Relaxed structures from a DFT study of the reaction Si-O + HF → Si-F + H-O of one molecule with one Si-O bond in amorphous SiO2 with one OH group to six Si (modelled as Si36O75H6)

They can include metastable forms, forms that only their symmetry keeps from distorting, and reference structures, such as a clean host or a free molecule. Many lattices were held, and may come from another functional. Learned potentials proposed many of the starting structures, and made any amorphous part.

A cell of the film with the gas or its products, at a minimum along the reaction's path (1 F, 7 H, 75 O and 36 Si atoms), relaxed in r2SCAN+rVV10:
119
Lattice="11.6697 0.0801 -0.1627 0.0801 11.7104 -0.3259 -0.1618 -0.3244 12.2447" pbc="T T T"
O 9.531 11.66 -0.408
O 7.975 6.884 -0.212
O 1.955 2.772 -0.03
O 1.582 8.583 0.146
Si 1.934 4.368 0.189
Si 1.696 1.215 0.257
O 0.125 0.955 0.354
Si 5.347 2.549 0.452
O 9.616 2.522 0.459
O 6.95 2.616 0.617
O 4.854 1.013 0.719
Si 10.295 1.054 0.759
Si 8.275 7.043 1.359
O 4.642 3.494 1.544
O 2.405 0.732 1.631
O 2.249 4.67 1.746
O 9.695 6.295 1.68
Si 1.301 8.591 1.745
O 4.328 10.584 1.818
Si 3.967 0.44 1.971
O 8.457 8.557 1.954
O 0.346 9.864 2.05
O 0.561 7.184 2.113
O 7.026 6.361 2.159
O 10.298 0.804 2.35
Si 3.69 4.451 2.439
O 4.422 5.859 2.59
O 2.673 8.695 2.607
Si 10.909 6.722 2.692
O 5.303 8.317 2.687
Si 4.112 9.377 2.881
H 0.426 10.385 2.861
Si 5.68 6.774 2.962
O 4.339 1.206 3.322
Si 9.012 8.79 3.475
O 11.254 5.417 3.566
O 10.365 7.916 3.654
Si 10.701 1.275 3.839
O 11.048 2.851 3.846
O 3.428 3.694 3.834
O 9.277 10.325 3.852
Si 3.857 2.262 4.433
O 4.197 9.961 4.401
O 0.371 0.367 4.472
Si 10.718 4.267 4.544
O 7.941 8.232 4.533
O 5.933 6.559 4.554
O 7.041 -0.083 4.879
O 9.503 1.023 4.898
O 9.121 4.375 4.891
Si 8.675 11.417 4.895
O 2.594 1.665 5.227
O 5.157 2.462 5.347
H 6.35 0.136 5.517
Si 7.018 7.335 5.473
Si 1.447 0.629 5.673
O 2.21 10.93 5.774
Si 3.747 10.398 5.888
O 11.492 4.404 5.963
Si 8.326 4.698 6.277
O 7.857 6.235 6.29
O 7.094 3.706 6.54
O 6.321 8.333 6.51
O 8.879 10.976 6.451
Si 5.559 3.255 6.682
O 4.59 -0.073 6.779
O 4.56 4.521 6.83
O 0.686 1.307 6.909
O 3.92 9.189 6.953
O 9.363 4.56 7.522
Si 10.986 4.58 7.492
Si 5.157 8.354 7.616
O 11.12 10.306 7.67
Si 9.798 11.243 7.752
O 5.394 2.191 7.897
O 2.385 5.74 7.858
O 1.079 8.119 7.858
Si 3.97 5.448 8.016
O 4.692 6.878 8.016
O 10.129 1.105 8.075
O 11.492 5.954 8.135
Si 4.73 0.754 8.194
Si -0.068 1.677 8.281
O 11.528 3.34 8.36
Si 1.226 6.643 8.53
Si 0.644 9.479 8.629
O 1.935 10.456 8.704
O 3.285 0.92 8.908
O 5.784 9.031 8.934
H 8.156 5.666 9.053
O 9.049 10.941 9.142
O 5.673 -0.06 9.209
O 4.25 4.589 9.341
O 0.74 1.085 9.538
O 7.314 5.772 9.518
Si 2.076 0.194 9.694
Si 5.803 10.346 9.846
O 1.474 6.874 10.118
O 0.192 9.139 10.153
Si 8.414 11.471 10.527
O 7.984 1.357 10.718
O 4.488 10.174 10.79
O 7.106 10.551 10.772
Si 4.392 4.323 10.907
Si 7.224 5.385 11.083
Si 0.562 7.845 11.08
O 4.723 2.74 11.222
O 2.255 0.077 11.298
O 8.085 4.007 11.335
O 10.835 7.222 11.327
H 4.282 10.921 11.375
O 5.665 5.146 11.474
O 2.976 4.707 11.585
H 4.364 8.683 11.554
H 10.955 6.329 11.691
Si 8.072 2.495 11.886
H 11.247 4.054 11.908
F 4.431 7.808 11.927
O 0.304 4.612 12.02

A cell of the film with the gas or its products, at a minimum along the reaction's path (1 F, 7 H, 75 O and 36 Si atoms), relaxed in r2SCAN+rVV10:
119
Lattice="11.6697 0.0801 -0.1627 0.0801 11.7104 -0.3259 -0.1618 -0.3244 12.2447" pbc="T T T"
O 9.385 11.619 -0.376
O 8.09 6.933 -0.178
O 0.051 4.668 0.101
H 10.978 4.174 0.188
O 1.735 8.511 0.161
O 0.08 0.609 0.315
Si 1.568 4.142 0.311
Si 1.622 1.035 0.412
O 9.678 2.449 0.475
Si 5.361 2.678 0.518
O 6.973 2.76 0.606
Si 10.268 0.93 0.755
O 4.86 1.154 0.824
O 1.627 2.599 0.777
Si 8.298 7.045 1.407
O 2.34 4.963 1.466
O 2.448 0.265 1.565
O 4.687 3.62 1.628
O 9.722 6.327 1.769
Si 1.392 8.621 1.751
Si 4.011 0.413 2.006
O 8.418 8.546 2.049
O 0.385 9.864 2.006
O 4.634 10.643 1.968
O 7.008 6.331 2.121
O 0.631 7.251 2.206
O 10.299 0.732 2.355
Si 3.614 4.572 2.375
O 2.769 8.821 2.589
O 4.379 5.92 2.738
Si 10.954 6.794 2.743
H 0.567 10.525 2.686
O 5.376 8.308 2.752
Si 4.229 9.415 2.944
Si 5.716 6.753 3.008
O 4.072 1.268 3.359
O 11.32 5.473 3.59
Si 9.002 8.817 3.551
O 10.959 2.893 3.716
O 3.091 3.744 3.667
O 10.379 7.974 3.709
Si 10.692 1.301 3.812
O 9.215 10.369 3.884
O 0.403 0.467 4.447
Si 3.649 2.414 4.399
Si 10.711 4.291 4.481
O 4.25 9.926 4.489
O 6.043 6.506 4.577
O 7.967 8.277 4.661
O 9.12 4.482 4.835
O 9.529 1.058 4.91
Si 8.67 11.482 4.938
O 7.046 0.127 4.995
O 4.982 2.778 5.217
O 2.505 1.831 5.378
Si 7.031 7.338 5.546
H 6.335 0.001 5.638
Si 1.411 0.693 5.713
O 2.218 10.997 5.755
O 11.503 4.301 5.896
Si 3.731 10.424 5.927
Si 8.323 4.721 6.238
O 7.078 3.729 6.436
O 7.873 6.26 6.392
O 6.219 8.279 6.549
O 8.887 11.003 6.479
Si 5.51 3.392 6.601
O 4.587 -0.045 6.788
O 4.654 4.733 6.909
O 0.552 1.219 6.959
O 3.863 9.232 7.03
Si 11.012 4.569 7.413
O 9.385 4.512 7.452
O 2.389 5.931 7.736
Si 5.115 8.426 7.704
O 5.296 2.289 7.771
Si 9.706 11.287 7.841
O 1.012 8.23 7.924
O 11.042 10.375 7.862
O 11.501 5.982 7.976
Si 3.925 5.566 8.076
Si 4.658 0.864 8.156
O 10.02 1.158 8.183
Si 11.508 1.778 8.157
O 11.536 3.37 8.335
O 4.695 6.977 8.298
Si 1.183 6.715 8.48
O 3.18 1.036 8.817
Si 0.594 9.55 8.77
O 1.866 10.556 8.833
H 9.052 5.615 8.918
O 5.813 9.205 8.921
O 5.57 0.115 9.245
O 8.861 10.958 9.17
O 3.977 4.637 9.383
O 0.645 1.162 9.598
Si 2.022 0.341 9.707
O 9.052 6.052 9.784
H 6.06 6.185 9.868
Si 5.646 10.498 9.869
O 1.433 6.815 10.088
O 6.494 5.375 10.172
O 0.21 9.112 10.286
O 7.97 1.419 10.746
O 4.277 10.244 10.667
Si 7.964 5.537 10.848
Si 8.193 -0.197 10.893
Si 3.821 4.218 10.908
O 6.91 10.701 10.851
Si 0.623 7.786 11.149
O 2.245 3.963 11.179
H 3.842 10.955 11.158
O 2.307 0.397 11.302
O 4.677 2.889 11.308
O 8.341 4.043 11.4
O 10.962 7.164 11.547
H 11.003 6.209 11.73
Si 8.139 2.54 11.913
F 4.275 5.416 11.851

A cell of the film after the reaction (1 F, 7 H, 75 O and 36 Si atoms), relaxed in r2SCAN+rVV10:
119
Lattice="11.6697 0.0801 -0.1627 0.0801 11.7104 -0.3259 -0.1618 -0.3244 12.2447" pbc="T T T"
O 9.421 11.603 -0.386
O 8.021 6.881 -0.151
O 0.063 4.51 0.105
H 11.007 4.022 0.244
O 1.671 8.566 0.184
O 0.107 0.645 0.33
Si 1.596 4.099 0.312
Si 1.67 0.995 0.401
O 9.676 2.439 0.456
Si 5.367 2.658 0.539
O 6.981 2.727 0.609
Si 10.284 0.93 0.751
O 4.871 1.134 0.843
O 1.798 2.553 0.757
Si 8.266 7.011 1.434
O 2.475 0.182 1.54
O 2.352 4.934 1.475
O 4.716 3.611 1.655
O 9.694 6.303 1.776
Si 1.368 8.634 1.781
Si 4.025 0.372 2.011
O 8.382 8.525 2.044
O 4.669 10.613 1.989
O 0.369 9.871 2.088
O 6.99 6.295 2.163
O 0.618 7.249 2.2
O 10.3 0.746 2.353
Si 3.616 4.543 2.392
O 2.767 8.814 2.589
Si 10.939 6.784 2.724
O 4.364 5.894 2.784
O 5.367 8.277 2.796
H 0.575 10.532 2.762
Si 4.228 9.397 2.962
Si 5.702 6.723 3.052
O 4.049 1.23 3.365
Si 8.985 8.809 3.537
O 11.308 5.478 3.595
O 10.933 2.903 3.735
O 3.094 3.71 3.68
O 10.363 7.972 3.683
Si 10.683 1.309 3.815
O 9.189 10.363 3.87
Si 3.659 2.384 4.409
O 0.399 0.484 4.454
Si 10.698 4.306 4.496
O 4.236 9.922 4.503
O 6.042 6.481 4.62
O 7.964 8.262 4.656
O 9.516 1.049 4.905
O 9.114 4.508 4.874
Si 8.658 11.473 4.932
O 7.031 0.12 5.003
O 5.001 2.742 5.22
O 2.519 1.815 5.403
Si 7.031 7.343 5.562
H 6.327 -0.009 5.652
Si 1.407 0.692 5.723
O 2.2 10.985 5.754
O 11.499 4.32 5.909
Si 3.712 10.412 5.942
Si 8.321 4.748 6.279
O 7.874 6.288 6.439
O 7.072 3.757 6.457
O 6.219 8.31 6.54
O 8.887 10.998 6.474
Si 5.513 3.373 6.605
O 4.564 -0.063 6.823
O 4.609 4.686 6.907
O 0.553 1.226 6.968
O 3.845 9.207 7.031
Si 11.014 4.58 7.425
O 9.386 4.542 7.495
Si 5.11 8.418 7.695
O 5.342 2.26 7.775
O 2.385 5.915 7.807
O 11.078 10.392 7.802
Si 9.727 11.284 7.823
O 1.041 8.235 7.912
O 11.49 6 7.997
Si 3.93 5.541 8.088
Si 4.655 0.863 8.178
O 10.019 1.161 8.181
Si 11.506 1.786 8.164
O 11.538 3.379 8.341
O 4.716 6.951 8.264
Si 1.178 6.73 8.509
Si 0.653 9.596 8.704
O 1.923 10.609 8.709
O 3.182 1.117 8.824
O 5.806 9.185 8.921
H 9.261 5.738 9.044
O 8.908 10.928 9.163
O 5.517 0.093 9.295
O 4.032 4.627 9.401
O 0.641 1.166 9.608
Si 2.031 0.365 9.676
H 6.15 6.234 9.741
O 9.176 6.09 9.944
Si 5.642 10.461 9.896
O 6.595 5.417 10.009
O 1.362 6.867 10.118
O 0.314 9.242 10.247
O 7.968 1.376 10.737
O 4.311 10.164 10.739
O 6.944 10.65 10.833
Si 8.221 -0.235 10.883
Si 3.848 4.21 10.924
Si 7.964 5.512 10.862
H 10.284 6.919 10.911
Si 0.586 7.899 11.147
H 3.777 10.871 11.129
O 2.269 3.997 11.183
O 2.314 0.315 11.271
O 4.684 2.87 11.328
O 8.293 4 11.351
O 10.875 7.387 11.539
Si 8.13 2.503 11.898
F 4.363 5.396 11.855

A cell of the film with the gas or its products, at a minimum along the reaction's path (1 F, 7 H, 75 O and 36 Si atoms), relaxed in r2SCAN+rVV10:
119
Lattice="11.6697 0.0801 -0.1627 0.0801 11.7104 -0.3259 -0.1618 -0.3244 12.2447" pbc="T T T"
O 9.676 11.708 -0.433
O 7.947 6.945 -0.174
Si 1.978 4.564 0.149
O 0.128 1.324 0.241
Si 1.709 1.526 0.193
O 1.477 8.081 0.175
F 1.58 10.604 0.372
Si 5.322 2.639 0.55
O 9.517 2.514 0.714
O 6.915 2.719 0.716
O 4.851 1.095 0.822
Si 10.372 1.13 0.763
Si 8.164 7.082 1.415
O 2.381 1.208 1.635
O 4.601 3.566 1.645
O 2.156 4.667 1.746
Si 1.09 8.41 1.727
H 11.584 10.472 1.693
O 9.542 6.268 1.753
O 11.532 9.516 1.802
O 4.019 10.723 1.829
Si 3.842 0.605 2.022
O 8.396 8.585 2.007
O 6.848 6.475 2.173
O 10.604 0.615 2.285
O 0.45 7.022 2.268
Si 3.575 4.489 2.498
O 5.041 8.401 2.51
O 2.418 8.79 2.585
O 4.262 5.919 2.662
Si 10.753 6.631 2.796
Si 3.864 9.46 2.838
Si 5.488 6.91 2.951
O 4.257 1.241 3.423
Si 8.948 8.806 3.531
O 11.132 5.318 3.613
O 11.192 2.752 3.685
Si 10.935 1.163 3.781
O 10.174 7.778 3.792
O 3.278 3.723 3.881
O 9.337 10.318 3.873
O 4.073 9.948 4.383
O 0.621 0.353 4.478
Si 3.832 2.344 4.51
Si 10.729 4.061 4.493
O 5.728 6.829 4.555
O 7.769 8.443 4.574
O 9.733 0.974 4.845
O 9.139 4.042 4.853
Si 8.828 11.454 4.918
O 7.217 0.151 4.978
O 5.192 2.642 5.294
Si 6.97 7.364 5.444
O 2.698 1.732 5.469
H 6.489 0.02 5.6
Si 1.543 0.654 5.781
O 11.513 4.176 5.909
O 7.914 6.134 5.853
Si 3.808 10.385 5.918
O 2.294 10.981 5.979
Si 8.36 4.625 6.152
O 9.045 11.009 6.469
O 7.141 3.705 6.602
O 4.734 -0.113 6.738
Si 5.596 3.313 6.688
O 6.452 8.105 6.76
O 0.63 1.329 6.91
O 4.673 4.629 6.887
O 4.057 9.161 6.95
O 9.382 4.636 7.42
Si 11.001 4.569 7.388
O 2.403 5.746 7.758
Si 5.212 8.326 7.755
O 11.195 10.348 7.831
Si 9.871 11.284 7.827
O 5.402 2.21 7.853
O 11.502 6.011 7.853
O 1.17 8.171 7.885
Si 3.968 5.47 8.068
Si 4.854 0.731 8.152
O 10.186 1.15 8.208
Si -0.021 1.739 8.319
O 4.633 6.917 8.259
O 11.527 3.415 8.394
Si 1.226 6.636 8.412
Si 0.717 9.476 8.74
O 3.418 0.847 8.893
O 2 10.451 8.879
H 8.319 5.526 9.046
O 5.785 9.082 9.048
O 5.866 -0.036 9.137
O 9.033 10.999 9.166
O 4.125 4.538 9.368
O 0.893 1.177 9.506
O 7.514 5.775 9.523
Si 2.187 0.237 9.722
Si 5.86 10.446 9.887
O 1.334 6.668 10.029
O 0.284 9.02 10.237
O 8.022 1.423 10.842
O 4.523 10.482 10.785
O 7.153 10.626 10.848
Si 8.383 -0.177 10.902
Si 4.418 4.396 10.933
H 0.033 4.548 11.124
Si 7.311 5.422 11.082
O 10.619 7.172 11.145
Si 0.464 7.611 11.055
O 2.287 0.231 11.346
O 4.72 2.829 11.314
O 8.129 4.048 11.446
O 5.722 5.243 11.357
H 4.54 11.154 11.488
O 3.116 4.94 11.723
H 10.513 6.479 11.811
H 1.929 10.419 11.829
O 1.876 2.689 11.944
Si 8.069 2.545 12.029
O 0.367 4.832 11.987

A cell of the film with the gas or its products, at a minimum along the reaction's path (1 F, 7 H, 75 O and 36 Si atoms), relaxed in r2SCAN+rVV10:
119
Lattice="11.6697 0.0801 -0.1627 0.0801 11.7104 -0.3259 -0.1618 -0.3244 12.2447" pbc="T T T"
H 10.742 6.846 -0.322
O 7.985 6.953 -0.29
H 2.253 9.522 -0.076
F 2.561 10.448 -0.052
O 0.226 0.915 0.241
Si 1.761 1.39 0.164
Si 1.931 4.518 0.217
O 1.524 8.307 0.191
O 9.689 2.505 0.476
Si 5.424 2.602 0.535
Si 10.402 1.038 0.683
O 7.023 2.757 0.69
O 5.014 1.063 0.842
Si 8.237 7.102 1.29
O 2.494 1.043 1.567
O 4.653 3.534 1.605
O 9.65 6.332 1.613
O 2.201 4.675 1.796
Si 1.239 8.507 1.817
O 8.433 8.604 1.9
O 4.259 10.707 1.944
Si 3.987 0.566 2.004
O 0.246 9.764 1.995
O 6.968 6.431 2.063
O 0.507 7.138 2.239
O 10.461 0.724 2.272
Si 3.664 4.492 2.456
O 4.351 5.935 2.489
O 5.236 8.376 2.58
O 2.628 8.741 2.606
H 0.438 10.471 2.626
Si 10.801 6.684 2.72
Si 5.618 6.833 2.87
Si 4.069 9.438 2.91
O 4.29 1.289 3.403
Si 8.929 8.814 3.446
O 11.147 5.357 3.529
O 11.165 2.789 3.749
O 10.207 7.841 3.692
Si 10.83 1.211 3.765
O 9.28 10.327 3.819
O 3.414 3.802 3.885
O 0.508 0.33 4.427
Si 3.829 2.365 4.494
Si 10.73 4.149 4.482
O 5.859 6.579 4.452
O 7.765 8.355 4.455
O 4.201 9.89 4.467
O 9.635 0.991 4.834
O 9.139 4.154 4.844
O 7.129 0.077 4.934
Si 8.752 11.443 4.881
O 2.583 1.78 5.329
O 5.126 2.591 5.399
Si 6.97 7.311 5.371
H 6.427 0.071 5.6
Si 1.487 0.661 5.701
O 11.518 4.33 5.888
Si 3.821 10.417 5.947
O 2.302 11.004 5.853
O 7.945 6.199 5.989
Si 8.358 4.662 6.176
O 8.98 10.965 6.421
O 6.289 8.145 6.534
O 7.131 3.723 6.565
Si 5.585 3.335 6.736
O 4.732 -0.072 6.775
O 0.58 1.287 6.867
O 4.688 4.673 6.93
O 3.988 9.232 7.041
O 9.384 4.634 7.439
Si 11.005 4.602 7.395
Si 5.226 8.384 7.704
O 2.437 5.827 7.846
O 11.122 10.36 7.832
Si 9.781 11.273 7.79
O 5.426 2.244 7.925
O 1.12 8.204 7.934
O 11.522 6.004 7.957
O 10.078 1.148 8.112
Si 11.554 1.79 8.092
Si 4.011 5.535 8.119
Si 4.739 0.807 8.177
O 11.507 3.386 8.322
O 4.693 6.982 8.294
Si 1.229 6.681 8.484
O 3.201 1.007 8.651
O 6.032 9.186 8.834
Si 0.669 9.534 8.753
O 1.943 10.521 8.851
H 8.212 5.469 8.971
O 8.921 10.99 9.117
O 5.519 0.037 9.343
O 4.17 4.583 9.403
O 0.717 1.144 9.5
O 7.409 5.716 9.454
Si 2.107 0.338 9.63
Si 5.764 10.379 9.892
O 1.325 6.753 10.107
O 0.23 9.093 10.26
O 4.465 9.885 10.669
O 7.977 1.418 10.77
O 7.043 10.657 10.848
Si 8.291 -0.188 10.869
Si 4.429 4.348 10.962
Si 7.294 5.398 11.032
Si 0.44 7.71 11.09
O 2.48 0.459 11.186
O 4.769 2.782 11.304
O 10.636 7.282 11.325
H 3.88 10.344 11.287
O 8.177 4.055 11.362
H -0.109 4.514 11.355
O 5.726 5.205 11.417
O 3.079 4.805 11.723
O 9.428 11.348 11.771
Si 8.142 2.544 11.938
O 1.602 2.645 12.102
O 0.375 4.934 12.08

A cell of the film with the gas or its products, at a minimum along the reaction's path (1 F, 7 H, 75 O and 36 Si atoms), relaxed in r2SCAN+rVV10:
119
Lattice="11.6697 0.0801 -0.1627 0.0801 11.7104 -0.3259 -0.1618 -0.3244 12.2447" pbc="T T T"
H 4.956 10.333 -0.252
O 2.114 2.613 -0.08
H 11.335 4.106 -0.074
O 7.802 6.996 -0.089
O 9.562 0.203 -0.023
O 1.774 8.321 0.019
Si 1.878 4.184 0.188
Si 1.513 1.114 0.252
Si 5.247 2.622 0.517
O 6.839 2.7 0.699
O 9.421 2.746 0.659
O 4.812 1.095 0.831
O 0.073 1.675 0.836
H 0.215 10.355 0.864
Si 10.22 1.347 0.953
O 2.343 0.495 1.506
Si 8.171 7.077 1.479
O 4.57 3.568 1.619
Si 1.289 8.538 1.564
O 0.232 9.765 1.631
O 2.144 4.579 1.742
O 9.614 6.357 1.733
O 4.403 10.61 1.836
Si 3.877 0.444 1.985
O 0.544 7.184 2.068
O 8.335 8.584 2.098
O 6.937 6.339 2.269
O 10.136 0.82 2.479
Si 3.561 4.464 2.501
O 2.579 8.815 2.52
O 5.189 8.289 2.571
O 4.282 5.878 2.705
Si 10.887 6.778 2.679
Si 4.05 9.389 2.855
Si 5.569 6.785 3.023
O 4.05 1.193 3.387
O 11.258 5.479 3.554
O 10.403 8.007 3.628
Si 9 8.815 3.58
O 10.981 2.894 3.792
Si 10.71 1.303 3.914
O 3.286 3.72 3.901
O 9.207 10.341 4.004
O 4.183 9.871 4.406
O 0.439 0.5 4.518
Si 3.763 2.308 4.508
Si 10.72 4.308 4.504
O 5.808 6.729 4.626
O 8.028 8.135 4.665
O 9.137 4.494 4.873
Si 8.691 11.484 5.038
O 7.075 0.123 5.058
O 9.587 1.039 5.054
O 5.148 2.53 5.288
O 2.606 1.768 5.482
Si 6.982 7.34 5.562
H 6.344 0.024 5.685
Si 1.466 0.661 5.764
O 2.282 10.964 5.802
O 11.526 4.346 5.912
Si 3.788 10.363 5.894
Si 8.35 4.684 6.283
O 7.686 6.143 6.365
O 4.821 11.545 6.427
O 7.225 3.56 6.497
Si 5.661 3.224 6.643
O 6.387 8.378 6.631
O 8.883 11.033 6.595
O 4.789 4.569 6.875
O 0.644 1.196 7.033
O 3.953 9.183 7.001
Si 11.047 4.596 7.436
O 9.426 4.609 7.497
O 2.51 5.806 7.586
Si 5.2 8.399 7.717
O 5.481 2.138 7.84
O 1.154 8.185 7.752
O 11.116 10.332 7.791
Si 9.813 11.293 7.886
Si 4.052 5.479 7.986
Si 4.743 0.742 8.129
O -0.063 5.914 8.135
O 4.76 6.917 8.141
O 10.149 1.154 8.264
Si 1.353 6.669 8.32
Si -0.047 1.714 8.382
O -0.082 3.309 8.519
O 3.203 0.975 8.57
Si 0.675 9.461 8.642
O 1.936 10.482 8.761
O 5.788 9.135 9.029
H 8.105 5.921 9.185
O 4.115 4.596 9.329
O 9.048 11.016 9.274
O 5.447 -0.009 9.373
Si 2.15 0.275 9.568
O 0.817 1.173 9.647
O 7.235 5.961 9.603
O 1.694 6.789 9.907
Si 5.803 10.418 9.996
O 0.251 8.928 10.111
O 7.959 1.5 10.806
Si 4.272 4.375 10.907
Si 0.732 7.614 10.948
O 7.125 10.704 10.879
Si 8.367 -0.079 10.962
H 3.451 11.245 11.006
O 2.702 0.263 11.114
O 4.57 10.189 11.065
Si 7.072 5.528 11.15
O 11.061 6.889 11.177
O 4.697 2.832 11.269
O 7.892 4.136 11.397
O 5.479 5.327 11.447
H 11.204 5.978 11.508
F 0.691 11.177 11.531
O 2.836 4.681 11.59
Si 7.942 2.639 11.982
O 0.2 4.303 12.023

A cell of the film after the reaction (1 F, 7 H, 75 O and 36 Si atoms), relaxed in r2SCAN+rVV10:
119
Lattice="11.6697 0.0801 -0.1627 0.0801 11.7104 -0.3259 -0.1618 -0.3244 12.2447" pbc="T T T"
H 5.001 10.327 -0.252
O 2.046 2.621 -0.101
H 11.315 4.181 -0.064
O 7.804 7.003 -0.099
O 9.57 0.186 0.022
O 1.719 8.393 0.038
Si 1.864 4.198 0.177
Si 1.47 1.135 0.279
Si 5.261 2.61 0.51
O 6.852 2.703 0.697
O 9.435 2.74 0.68
O 4.841 1.081 0.824
H 11.298 10.123 0.906
Si 10.206 1.335 1.015
O 0.075 1.635 0.988
O 2.359 0.465 1.453
Si 8.179 7.086 1.468
O 4.568 3.551 1.607
Si 1.264 8.575 1.594
O 2.144 4.57 1.732
O 9.616 6.347 1.71
O 0.263 9.842 1.768
O 4.409 10.607 1.838
Si 3.882 0.436 1.96
O 0.529 7.192 2.047
O 8.379 8.595 2.082
O 6.944 6.362 2.266
O 10.054 0.804 2.534
Si 3.565 4.457 2.485
O 2.558 8.841 2.538
O 5.173 8.288 2.562
O 4.288 5.874 2.667
Si 10.888 6.753 2.665
Si 4.043 9.394 2.859
Si 5.562 6.787 3.009
O 4.032 1.202 3.356
O 11.273 5.434 3.499
O 10.392 7.95 3.648
Si 9.012 8.797 3.587
O 10.989 2.862 3.826
Si 10.697 1.276 3.947
O 3.299 3.73 3.893
O 9.247 10.311 4.044
O 4.187 9.865 4.409
O 0.431 0.46 4.508
Si 3.758 2.307 4.49
Si 10.729 4.298 4.491
O 5.783 6.719 4.614
O 7.988 8.135 4.629
O 9.144 4.497 4.848
O 7.087 0.063 5.056
O 9.593 1.016 5.106
Si 8.701 11.453 5.071
O 5.14 2.514 5.281
O 2.593 1.766 5.45
Si 6.962 7.335 5.541
H 6.349 -0.007 5.68
Si 1.464 0.654 5.747
O 2.294 10.969 5.806
O 11.533 4.394 5.895
Si 3.798 10.363 5.897
Si 8.351 4.689 6.255
O 7.684 6.145 6.335
O 4.851 11.533 6.414
O 7.222 3.567 6.461
Si 5.663 3.217 6.628
O 6.381 8.374 6.614
O 8.874 11.025 6.637
O 4.776 4.553 6.872
O 0.628 1.216 6.992
O 3.955 9.185 7.008
Si 11.045 4.621 7.42
O 9.423 4.622 7.473
O 2.506 5.803 7.628
Si 5.205 8.395 7.712
O 5.521 2.127 7.826
O 1.181 8.193 7.774
O 11.146 10.347 7.762
Si 9.842 11.3 7.9
Si 4.057 5.471 7.989
O 11.598 6.016 7.977
Si 4.775 0.733 8.115
O 4.769 6.908 8.129
O 10.172 1.162 8.273
Si 1.349 6.677 8.349
Si -0.027 1.733 8.36
O 3.233 0.978 8.526
O -0.084 3.329 8.49
Si 0.699 9.487 8.638
O 1.958 10.503 8.76
O 5.814 9.124 9.018
H 8.106 5.892 9.175
O 4.138 4.59 9.332
O 9.12 11.014 9.309
O 5.471 -0.021 9.363
Si 2.191 0.3 9.558
O 0.876 1.225 9.599
O 7.239 5.938 9.599
O 1.658 6.802 9.944
Si 5.831 10.406 9.987
O 0.244 8.97 10.105
O 7.997 1.492 10.822
Si 4.283 4.361 10.908
O 7.157 10.696 10.866
Si 8.401 -0.087 10.98
Si 0.701 7.663 10.96
H 3.501 11.267 10.974
O 2.784 0.297 11.078
O 4.612 10.159 11.061
Si 7.082 5.519 11.151
O 11.015 6.964 11.2
O 4.705 2.818 11.265
O 7.918 4.136 11.409
F 0.661 11.336 11.369
O 5.492 5.309 11.457
H 11.155 6.057 11.536
O 2.843 4.668 11.582
Si 7.964 2.637 11.992
O 0.194 4.358 12.026

A cell of the film with the gas or its products, at a minimum along the reaction's path (1 F, 7 H, 75 O and 36 Si atoms), relaxed in r2SCAN+rVV10:
119
Lattice="11.6697 0.0801 -0.1627 0.0801 11.7104 -0.3259 -0.1618 -0.3244 12.2447" pbc="T T T"
O 9.55 11.706 -0.431
O 8.016 6.933 -0.226
Si 1.96 4.387 0.111
O 1.651 8.483 0.191
Si 1.698 1.263 0.267
O 0.13 1.032 0.409
Si 5.362 2.588 0.436
O 9.596 2.547 0.53
O 6.957 2.678 0.633
O 4.872 1.061 0.719
Si 10.287 1.085 0.782
Si 8.284 7.059 1.354
O 4.622 3.55 1.494
O 2.426 0.838 1.651
O 2.211 4.703 1.673
O 9.69 6.299 1.707
Si 1.316 8.563 1.779
O 4.294 10.642 1.843
Si 3.984 0.505 1.973
O 8.459 8.564 1.957
O 0.343 9.839 2.001
O 6.993 6.392 2.101
O 0.576 7.16 2.167
O 10.277 0.776 2.367
Si 3.655 4.503 2.375
O 4.377 5.921 2.512
Si 10.903 6.715 2.726
O 5.283 8.364 2.654
O 2.669 8.727 2.662
H 0.356 10.355 2.818
Si 5.651 6.81 2.908
Si 4.104 9.435 2.91
O 4.378 1.277 3.322
Si 9.009 8.786 3.479
O 11.219 5.419 3.623
O 10.37 7.925 3.669
O 10.96 2.85 3.848
O 3.386 3.756 3.774
O 9.267 10.322 3.821
Si 10.644 1.266 3.858
Si 3.835 2.34 4.399
O 4.215 10.012 4.426
O 0.331 0.404 4.515
O 5.906 6.56 4.491
O 7.947 8.193 4.531
Si 10.668 4.253 4.57
O 7.095 11.488 4.612
O 9.446 1.007 4.918
O 9.072 4.386 4.933
Si 8.668 11.362 4.922
O 2.569 1.729 5.176
O 5.109 2.62 5.336
Si 6.964 7.332 5.442
H 6.407 0.148 5.591
Si 1.441 0.693 5.674
O 2.214 10.999 5.764
Si 3.755 10.49 5.901
O 11.449 4.345 5.993
Si 8.29 4.72 6.318
O 7.741 6.218 6.311
O 6.242 8.331 6.447
O 8.995 10.807 6.413
O 7.094 3.663 6.643
Si 5.478 3.379 6.694
O 4.568 0.04 6.789
O 4.652 4.758 6.806
O 0.74 1.387 6.94
O 3.921 9.301 6.985
H 7.606 2.154 7.177
F 7.529 1.213 7.301
Si 10.964 4.562 7.52
O 9.337 4.599 7.553
Si 5.168 8.472 7.63
O 11.121 10.285 7.769
Si 9.793 11.21 7.752
O 5.168 2.368 7.911
O 2.407 5.772 7.863
O 1.07 8.115 7.9
O 10.148 1.068 8.017
Si 4.005 5.584 8.044
O 11.508 5.925 8.15
Si 4.679 0.86 8.213
O 4.652 7.043 8.152
Si -0.071 1.663 8.3
O 11.464 3.327 8.428
Si 1.23 6.638 8.549
Si 0.657 9.469 8.694
O 1.938 10.453 8.73
O 5.926 9.209 8.835
O 3.232 0.949 8.939
H 8.201 5.742 9.052
O 9.001 10.981 9.133
O 5.659 0.105 9.231
O 4.307 4.662 9.319
O 7.351 5.805 9.509
O 0.705 1.064 9.572
Si 2.057 0.186 9.728
Si 5.784 10.471 9.827
O 1.469 6.828 10.142
O 0.247 9.118 10.228
O 4.428 10.168 10.635
O 8.022 1.437 10.722
Si 8.322 -0.171 10.85
O 7.059 10.683 10.799
Si 4.451 4.357 10.878
Si 7.265 5.428 11.077
Si 0.594 7.807 11.13
O 4.792 2.781 11.187
H -0.077 4.21 11.164
O 2.224 0.055 11.335
H 4.066 10.81 11.256
O 8.112 4.055 11.352
O 10.843 7.234 11.384
O 5.694 5.224 11.456
O 3.037 4.732 11.558
H 10.912 6.372 11.825
Si 8.092 2.545 11.916
O 0.341 4.633 11.927
O 1.842 2.47 12.117
